Relaxed crystal structures

Pb2HfTiO6 (P4mm), relaxed in r2SCANh:
{"group": "P4mm", "cell": {"a": 5.634, "c": 4.247}, "sites": [["Pb", "2c", 0.5, 0, 0], ["Ti", "1a", 0, 0, 0.4521], ["Hf", "1b", 0.5, 0.5, 0.4361], ["O", "1a", 0, 0, 0.8617], ["O", "1b", 0.5, 0.5, 0.9018], ["O", "4d", 0.2424, 0.2424, 0.3622]]}

Pb2TiSnO6 (P4mm), relaxed in r2SCANh:
{"group": "P4mm", "cell": {"a": 5.616, "c": 4.167}, "sites": [["Pb", "2c", 0.5, 0, 0], ["Ti", "1a", 0, 0, 0.4625], ["Sn", "1b", 0.5, 0.5, 0.4323], ["O", "1a", 0, 0, 0.8808], ["O", "1b", 0.5, 0.5, 0.9146], ["O", "4d", 0.2437, 0.2437, 0.3762]]}

Ba2PbTiO5 (P4mm), relaxed in r2SCANh:
{"group": "P4mm", "cell": {"a": 5.885, "c": 4.061}, "sites": [["Ba", "2c", 0.5, 0, 0], ["Ti", "1a", 0, 0, 0.4733], ["Pb", "1b", 0.5, 0.5, 0.5964], ["O", "1a", 0, 0, 0.9126], ["O", "4d", 0.2388, 0.2388, 0.4137]]}

Pb2TiTeO6 (P4mm), relaxed in r2SCANh:
{"group": "P4mm", "cell": {"a": 5.544, "c": 4.953}, "sites": [["Pb", "2c", 0.5, 0, 0], ["Ti", "1a", 0, 0, 0.44], ["Te", "1b", 0.5, 0.5, 0.3828], ["O", "1a", 0, 0, 0.7876], ["O", "1b", 0.5, 0.5, 1.0018], ["O", "4d", 0.237, 0.237, 0.315]]}

Pb2TiGeO6 (P4mm), relaxed in r2SCANh:
{"group": "P4mm", "cell": {"a": 5.257, "c": 4.693}, "sites": [["Pb", "2c", 0.5, 0, 0], ["Ti", "1a", 0, 0, 0.4625], ["Ge", "1b", 0.5, 0.5, 0.4621], ["O", "1a", 0, 0, 0.8308], ["O", "1b", 0.5, 0.5, 0.8325], ["O", "4d", 0.2556, 0.2556, 0.353]]}

SrPbTi2O6 (P4mm), relaxed in r2SCANh:
{"group": "P4mm", "cell": {"a": 5.503, "c": 4.028}, "sites": [["Pb", "1a", 0, 0, 0], ["Sr", "1b", 0.5, 0.5, 0.9504], ["Ti", "2c", 0.5, 0, 0.4571], ["O", "2c", 0.5, 0, 0.9039], ["O", "4d", 0.2525, 0.2525, 0.4014]]}

Pb2ThTiO6 (P4mm), relaxed in r2SCANh:
{"group": "P4mm", "cell": {"a": 5.768, "c": 4.739}, "sites": [["Pb", "2c", 0.5, 0, 0], ["Ti", "1a", 0, 0, 0.414], ["Th", "1b", 0.5, 0.5, 0.4354], ["O", "1a", 0, 0, 0.7756], ["O", "1b", 0.5, 0.5, 0.9015], ["O", "4d", 0.231, 0.231, 0.2985]]}

Pb2HfTiO6 (P4mm), relaxed in r2SCANh:
{"group": "P4mm", "cell": {"a": 3.995, "c": 8.387}, "sites": [["Pb", "1a", 0, 0, 0], ["Pb", "1a", 0, 0, 0.4718], ["Ti", "1b", 0.5, 0.5, 0.2079], ["Hf", "1b", 0.5, 0.5, 0.711], ["O", "1b", 0.5, 0.5, 0.4183], ["O", "1b", 0.5, 0.5, 0.9435], ["O", "2c", 0.5, 0, 0.1782], ["O", "2c", 0.5, 0, 0.6588]]}
